Relaxed structures: P63/mmc CuAlO2(10-10) on I-42d ZnGeAs2(100)

2 cells of CuAlO2(10-10) on 1 of ZnGeAs2(100), with [1-210] along [010]; the film is strained by −0.2% and −1.2% in the plane and +0.4% along its normal. The learned potential PET-MAD placed the film on the substrate, for up to three pairs of terminations. DFT then relaxed up to 6 Å on each side of the interface, with the rest of the substrate held and the rest of the film rigid, and the same atoms of each slab alone.

The interface (32 Al, 32 As, 32 Cu, 16 Ge, 64 O and 16 Zn atoms), relaxed in r2SCAN+rVV10:
192
Lattice="5.655 0 0 0 11.166 0 0 0 56" pbc="T T F"
As 1.062 0.611 6.774
As 4.942 9.987 6.877
Ge 0.466 8.264 8.347
Ge 2.905 10.941 8.271
Zn 0.352 2.243 8.43
Zn 2.192 6.415 8.625
As 4.122 1.42 9.634
As 1.391 4.216 9.557
As 4.322 7.1 9.61
As 1.526 9.775 9.904
Ge 5.593 5.573 11.039
Zn 5.608 0.058 11.073
Ge 2.806 2.842 11.073
Zn 2.9 8.329 11.166
As 1.417 1.396 12.505
As 4.241 4.187 12.502
As 1.41 6.979 12.505
As 4.241 9.77 12.509
Ge 2.828 0 13.919
Zn 0 2.792 13.919
Zn 2.828 5.583 13.919
Ge 0 8.374 13.919
As 4.238 1.396 15.333
As 1.414 4.187 15.336
As 4.245 6.979 15.333
As 1.414 9.77 15.329
Zn 0 0 16.747
Ge 2.828 2.792 16.747
Ge 0 5.583 16.747
Zn 2.828 8.374 16.747
As 1.417 1.396 18.16
As 4.241 4.187 18.157
As 1.41 6.979 18.16
As 4.241 9.77 18.164
Ge 2.828 0 19.574
Zn 0 2.792 19.574
Zn 2.828 5.583 19.574
Ge 0 8.374 19.574
As 4.238 1.396 20.988
As 1.414 4.187 20.991
As 4.245 6.979 20.988
As 1.414 9.77 20.984
Zn 0 0 22.402
Ge 2.828 2.792 22.402
Ge 0 5.583 22.402
Zn 2.828 8.374 22.402
As 1.502 1.268 23.815
As 4.204 4.209 23.779
As 1.403 7.053 23.823
As 4.271 9.751 23.859
Zn 5.538 2.626 24.997
Zn 2.877 5.714 25.199
Ge 0.072 8.475 25.321
Ge 2.914 11.079 25.35
As 1.332 4.114 26.157
As 4.229 1.454 26.681
As 4.313 7.069 26.684
As 1.432 9.847 26.922
Ge 2.331 2.586 27.74
Ge 5.563 5.266 27.709
Zn 0.507 0.843 28.105
Zn 2.66 8.058 28.171
As 3.633 4.275 29.1
As 1.756 5.921 29.167
O 0.151 1.111 30.205
O 3.021 8.568 30.209
O 2.981 1.097 30.313
O 0.169 8.55 30.29
Cu 0.157 10.393 30.266
Cu 3.008 10.428 30.265
Al 1.573 1.882 31.132
Al 4.373 1.949 31.091
Al 1.574 7.666 31.073
Al 4.425 7.815 31.157
O 0.16 2.974 31.803
O 2.949 2.981 31.89
Cu 0.149 4.839 31.902
Cu 3.008 4.854 31.907
O 0.128 6.697 31.913
O 3.04 6.73 31.898
O 1.583 8.581 32.746
O 1.549 1.081 32.789
O 4.401 1.117 32.764
O 4.405 8.634 32.801
Cu 1.565 10.411 32.78
Cu 4.402 10.457 32.799
Al 0.149 2.079 33.562
Al 2.977 2.079 33.565
Al 0.167 7.631 33.569
Al 2.989 7.637 33.569
O 1.56 3.02 34.372
O 4.396 3.025 34.374
Cu 1.573 4.857 34.353
Cu 4.396 4.863 34.356
O 1.577 6.693 34.389
O 4.402 6.7 34.393
O 0.153 1.122 35.213
O 2.983 1.124 35.209
O 0.162 8.602 35.211
O 2.983 8.604 35.213
Cu 0.159 10.445 35.218
Cu 2.982 10.445 35.217
Al 1.571 2.071 36.033
Al 4.398 2.071 36.033
Al 1.57 7.654 36.031
Al 4.397 7.654 36.031
O 0.158 3.026 36.853
O 2.985 3.026 36.853
Cu 0.157 4.862 36.852
Cu 2.984 4.862 36.852
O 0.155 6.699 36.854
O 2.983 6.699 36.854
O 1.571 1.117 37.675
O 4.398 1.117 37.675
O 1.57 8.609 37.673
O 4.398 8.609 37.673
Cu 1.571 10.445 37.674
Cu 4.398 10.445 37.674
Al 0.157 2.071 38.496
Al 2.984 2.071 38.496
Al 0.156 7.654 38.494
Al 2.984 7.654 38.494
O 1.572 3.026 39.316
O 4.399 3.026 39.316
Cu 1.571 4.862 39.315
Cu 4.398 4.862 39.315
O 1.569 6.699 39.317
O 4.396 6.699 39.317
O 0.157 1.117 40.139
O 2.984 1.117 40.139
O 0.156 8.609 40.136
O 2.984 8.609 40.136
Cu 0.157 10.445 40.137
Cu 2.984 10.445 40.137
Al 1.571 2.071 40.959
Al 4.398 2.071 40.959
Al 1.57 7.654 40.958
Al 4.397 7.654 40.958
O 0.158 3.026 41.779
O 2.985 3.026 41.779
Cu 0.157 4.862 41.779
Cu 2.984 4.862 41.779
O 0.155 6.699 41.78
O 2.983 6.699 41.78
O 1.571 1.117 42.602
O 4.398 1.117 42.602
O 1.57 8.609 42.599
O 4.398 8.609 42.599
Cu 1.571 10.445 42.601
Cu 4.398 10.445 42.601
Al 0.157 2.071 43.423
Al 2.984 2.071 43.423
Al 0.156 7.654 43.421
Al 2.984 7.654 43.421
O 1.571 3.014 44.242
O 4.399 3.014 44.242
Cu 1.571 4.862 44.244
Cu 4.398 4.862 44.244
O 1.569 6.71 44.241
O 4.397 6.71 44.241
O 0.157 1.108 45.074
O 2.985 1.108 45.074
O 0.156 8.615 45.073
O 2.983 8.615 45.073
Cu 0.158 10.445 45.082
Cu 2.985 10.445 45.082
Al 1.57 2.048 45.894
Al 4.398 2.048 45.894
Al 1.569 7.676 45.893
Al 4.396 7.676 45.893
O 0.157 3.023 46.659
O 2.985 3.023 46.659
Cu 0.155 4.861 46.655
Cu 2.983 4.861 46.655
O 0.155 6.698 46.657
O 2.983 6.698 46.657
Cu 1.568 10.443 47.532
Cu 4.396 10.443 47.532
O 1.57 1.129 47.626
O 4.397 1.129 47.626
O 1.568 8.591 47.627
O 4.396 8.591 47.627
Al 0.156 2.266 48.35
Al 2.984 2.266 48.35
Al 0.155 7.452 48.349
Al 2.983 7.452 48.349
O 1.57 3.007 49.183
O 4.398 3.007 49.183
Cu 1.571 4.858 49.224
Cu 4.398 4.858 49.224
O 1.568 6.709 49.18
O 4.396 6.709 49.18

The strained slab of P63/mmc CuAlO2(10-10) alone (32 Al, 32 Cu and 64 O atoms), relaxed in r2SCAN+rVV10:
128
Lattice="5.655 0 0 0 11.166 0 0 0 32" pbc="T T F"
Cu 0.154 10.443 6.538
Cu 2.982 10.443 6.538
O 0.154 1.13 6.552
O 2.981 1.13 6.552
O 0.154 8.591 6.55
O 2.982 8.591 6.55
Al 1.568 1.867 7.388
Al 4.395 1.867 7.388
Al 1.568 7.854 7.387
Al 4.395 7.854 7.387
O 0.154 3.011 8.107
O 2.981 3.011 8.108
O 0.154 6.711 8.107
O 2.981 6.711 8.107
Cu 0.154 4.861 8.217
Cu 2.981 4.861 8.217
O 1.568 1.117 9.07
O 4.395 1.117 9.07
O 1.568 8.607 9.069
O 4.395 8.607 9.068
Cu 1.567 10.445 9.074
Cu 4.395 10.444 9.074
Al 0.154 2.096 9.836
Al 2.982 2.096 9.836
Al 0.154 7.628 9.835
Al 2.981 7.628 9.835
O 1.568 3.034 10.652
O 4.396 3.034 10.653
Cu 1.568 4.862 10.653
Cu 4.396 4.862 10.653
O 1.568 6.691 10.653
O 4.395 6.691 10.653
O 0.154 1.129 11.486
O 2.982 1.129 11.486
O 0.154 8.597 11.483
O 2.981 8.597 11.483
Cu 0.154 10.446 11.484
Cu 2.982 10.446 11.484
Al 1.568 2.072 12.307
Al 4.396 2.072 12.307
Al 1.568 7.655 12.305
Al 4.395 7.655 12.305
O 0.155 3.027 13.127
O 2.983 3.027 13.127
Cu 0.154 4.864 13.126
Cu 2.982 4.864 13.126
O 0.153 6.701 13.128
O 2.98 6.701 13.128
O 1.568 1.118 13.95
O 4.396 1.118 13.95
O 1.568 8.61 13.947
O 4.395 8.61 13.947
Cu 1.568 10.447 13.948
Cu 4.396 10.447 13.948
Al 0.154 2.072 14.771
Al 2.982 2.072 14.771
Al 0.154 7.655 14.769
Al 2.981 7.655 14.769
O 1.569 3.027 15.59
O 4.397 3.027 15.59
Cu 1.568 4.864 15.59
Cu 4.396 4.864 15.59
O 1.566 6.701 15.591
O 4.394 6.701 15.591
O 0.154 1.118 16.413
O 2.982 1.118 16.413
O 0.154 8.61 16.41
O 2.981 8.61 16.41
Cu 0.154 10.447 16.412
Cu 2.982 10.447 16.412
Al 1.568 2.072 17.234
Al 4.396 2.072 17.234
Al 1.568 7.655 17.232
Al 4.395 7.655 17.232
O 0.155 3.027 18.053
O 2.983 3.027 18.053
Cu 0.154 4.864 18.053
Cu 2.982 4.864 18.053
O 0.153 6.701 18.054
O 2.98 6.701 18.054
O 1.568 1.118 18.876
O 4.396 1.118 18.876
O 1.568 8.61 18.873
O 4.395 8.61 18.873
Cu 1.568 10.447 18.875
Cu 4.396 10.447 18.875
Al 0.154 2.072 19.697
Al 2.982 2.072 19.697
Al 0.154 7.655 19.695
Al 2.981 7.655 19.695
O 1.569 3.015 20.516
O 4.396 3.015 20.516
Cu 1.569 4.864 20.519
Cu 4.396 4.864 20.519
O 1.567 6.711 20.515
O 4.394 6.711 20.515
O 0.155 1.11 21.348
O 2.982 1.11 21.348
O 0.153 8.616 21.348
O 2.981 8.616 21.348
Cu 0.155 10.446 21.356
Cu 2.983 10.446 21.356
Al 1.568 2.049 22.168
Al 4.396 2.049 22.168
Al 1.567 7.678 22.167
Al 4.394 7.678 22.167
O 0.155 3.025 22.933
O 2.982 3.025 22.933
Cu 0.153 4.862 22.93
Cu 2.981 4.862 22.93
O 0.153 6.7 22.931
O 2.98 6.7 22.931
Cu 1.566 10.444 23.806
Cu 4.393 10.444 23.806
O 1.567 1.13 23.9
O 4.395 1.13 23.9
O 1.565 8.592 23.901
O 4.393 8.592 23.901
Al 0.154 2.268 24.624
Al 2.981 2.268 24.624
Al 0.153 7.453 24.623
Al 2.98 7.453 24.623
O 1.568 3.008 25.457
O 4.395 3.008 25.457
Cu 1.568 4.859 25.498
Cu 4.396 4.859 25.498
O 1.566 6.711 25.455
O 4.393 6.711 25.455

The interface (32 Al, 32 As, 32 Cu, 16 Ge, 64 O and 16 Zn atoms), relaxed in r2SCAN+rVV10:
192
Lattice="5.655 0 0 0 11.166 0 0 0 57.6" pbc="T T F"
Ge 5.215 6.124 7.166
Zn 0.009 0.007 8.671
As 1.708 1.556 8.81
As 4.008 9.549 8.968
As 4.843 4.76 9.082
As 0.979 6.553 9.129
Zn 0.159 2.689 10.347
Ge 2.759 0.016 10.388
Zn 2.913 5.554 10.433
Ge 5.576 8.371 10.469
As 4.245 1.413 11.8
As 1.444 4.167 11.841
As 4.203 6.988 11.912
As 1.402 9.747 11.851
Zn 0 0 13.258
Ge 2.828 2.792 13.258
Ge 0 5.583 13.258
Zn 2.828 8.374 13.258
As 1.417 1.396 14.672
As 4.241 4.187 14.668
As 1.41 6.979 14.672
As 4.241 9.77 14.675
Ge 2.828 0 16.085
Zn 0 2.792 16.085
Zn 2.828 5.583 16.085
Ge 0 8.374 16.085
As 4.238 1.396 17.499
As 1.414 4.187 17.503
As 4.245 6.979 17.499
As 1.414 9.77 17.496
Zn 0 0 18.913
Ge 2.828 2.792 18.913
Ge 0 5.583 18.913
Zn 2.828 8.374 18.913
As 1.417 1.396 20.327
As 4.241 4.187 20.323
As 1.41 6.979 20.327
As 4.241 9.77 20.33
Ge 2.828 0 21.741
Zn 0 2.792 21.741
Zn 2.828 5.583 21.741
Ge 0 8.374 21.741
As 4.238 1.396 23.154
As 1.414 4.187 23.158
As 4.245 6.979 23.154
As 1.414 9.77 23.151
Zn 5.623 11.141 24.514
Ge 2.841 2.813 24.576
Ge 0.007 5.577 24.596
Zn 2.787 8.331 24.564
As 1.359 1.409 25.876
As 4.201 9.78 25.896
As 1.384 6.987 26.042
As 4.288 4.16 26.07
Ge 2.778 0.036 27.241
Zn 3.058 5.82 27.371
Ge 5.55 8.431 27.394
Zn 0.163 2.779 27.512
As 1.206 10.09 28.715
As 3.808 1.643 28.834
As 4.508 6.92 28.971
As 1.977 3.311 29.143
Zn 2.886 8.586 29.42
Ge 1.905 1.268 30.467
Cu 0.315 7.043 31.318
O 0.356 5.178 31.481
O 3.194 5.21 31.53
Cu 3.174 7.043 31.515
O 0.326 8.917 31.5
O 3.148 8.951 31.464
Al 1.768 4.404 32.269
Al 4.606 4.437 32.311
Al 1.72 9.704 32.33
Al 4.587 9.666 32.345
Cu 3.154 1.45 33.033
O 0.344 3.298 33.036
O 3.184 3.292 33.021
Cu 0.343 1.458 33.091
O 0.321 10.774 33.087
O 3.171 10.76 33.075
O 1.762 5.178 33.978
O 4.593 5.186 34
Cu 1.755 7.02 33.957
Cu 4.582 7.02 33.999
O 1.751 8.865 33.979
O 4.572 8.855 33.992
Al 0.351 4.206 34.753
Al 3.172 4.207 34.75
Al 0.337 9.829 34.778
Al 3.163 9.831 34.775
Cu 1.755 1.435 35.583
Cu 4.585 1.435 35.576
O 1.761 3.263 35.573
O 4.586 3.263 35.573
O 1.752 10.77 35.586
O 4.579 10.77 35.587
O 0.345 5.166 36.411
O 3.17 5.166 36.41
Cu 0.345 7.012 36.407
Cu 3.167 7.013 36.408
O 0.341 8.861 36.411
O 3.167 8.861 36.412
Al 1.756 4.223 37.231
Al 4.583 4.223 37.231
Al 1.756 9.806 37.233
Al 4.584 9.806 37.233
Cu 0.342 1.431 38.052
Cu 3.17 1.431 38.052
O 0.341 3.268 38.054
O 3.168 3.268 38.054
O 0.344 10.76 38.053
O 3.171 10.76 38.053
O 1.756 5.178 38.873
O 4.583 5.178 38.873
Cu 1.756 7.014 38.874
Cu 4.584 7.014 38.874
O 1.756 8.851 38.876
O 4.584 8.851 38.876
Al 0.342 4.223 39.694
Al 3.169 4.223 39.694
Al 0.343 9.806 39.696
Al 3.17 9.806 39.696
Cu 1.756 1.431 40.516
Cu 4.584 1.431 40.516
O 1.754 3.268 40.517
O 4.582 3.268 40.517
O 1.757 10.76 40.516
O 4.585 10.76 40.516
O 0.342 5.178 41.336
O 3.169 5.178 41.336
Cu 0.342 7.014 41.338
Cu 3.17 7.014 41.338
O 0.342 8.851 41.339
O 3.17 8.851 41.339
Al 1.756 4.223 42.158
Al 4.583 4.223 42.158
Al 1.756 9.806 42.16
Al 4.584 9.806 42.16
Cu 0.342 1.431 42.979
Cu 3.17 1.431 42.979
O 0.341 3.268 42.98
O 3.168 3.268 42.98
O 0.344 10.76 42.979
O 3.171 10.76 42.979
O 1.756 5.178 43.799
O 4.583 5.178 43.799
Cu 1.756 7.014 43.801
Cu 4.584 7.014 43.801
O 1.756 8.851 43.802
O 4.584 8.851 43.802
Al 0.342 4.223 44.621
Al 3.169 4.223 44.621
Al 0.343 9.806 44.623
Al 3.17 9.806 44.623
Cu 1.757 1.431 45.445
Cu 4.584 1.431 45.445
O 1.755 3.279 45.441
O 4.582 3.279 45.441
O 1.757 10.749 45.442
O 4.584 10.749 45.442
O 0.342 5.184 46.273
O 3.169 5.184 46.273
Cu 0.343 7.014 46.282
Cu 3.171 7.014 46.282
O 0.343 8.843 46.274
O 3.17 8.843 46.274
Al 1.755 4.245 47.093
Al 4.582 4.245 47.093
Al 1.756 9.783 47.094
Al 4.583 9.783 47.094
Cu 0.341 1.43 47.856
Cu 3.169 1.43 47.856
O 0.341 3.267 47.857
O 3.168 3.267 47.857
O 0.343 10.758 47.859
O 3.17 10.758 47.859
Cu 1.754 7.012 48.732
Cu 4.581 7.012 48.732
O 1.754 5.16 48.827
O 4.581 5.16 48.827
O 1.755 8.864 48.826
O 4.583 8.864 48.826
Al 0.341 4.021 49.549
Al 3.168 4.021 49.549
Al 0.342 10.001 49.55
Al 3.17 10.001 49.55
Cu 1.756 1.427 50.424
Cu 4.584 1.427 50.424
O 1.754 3.278 50.381
O 4.581 3.278 50.381
O 1.756 10.742 50.383
O 4.583 10.742 50.383
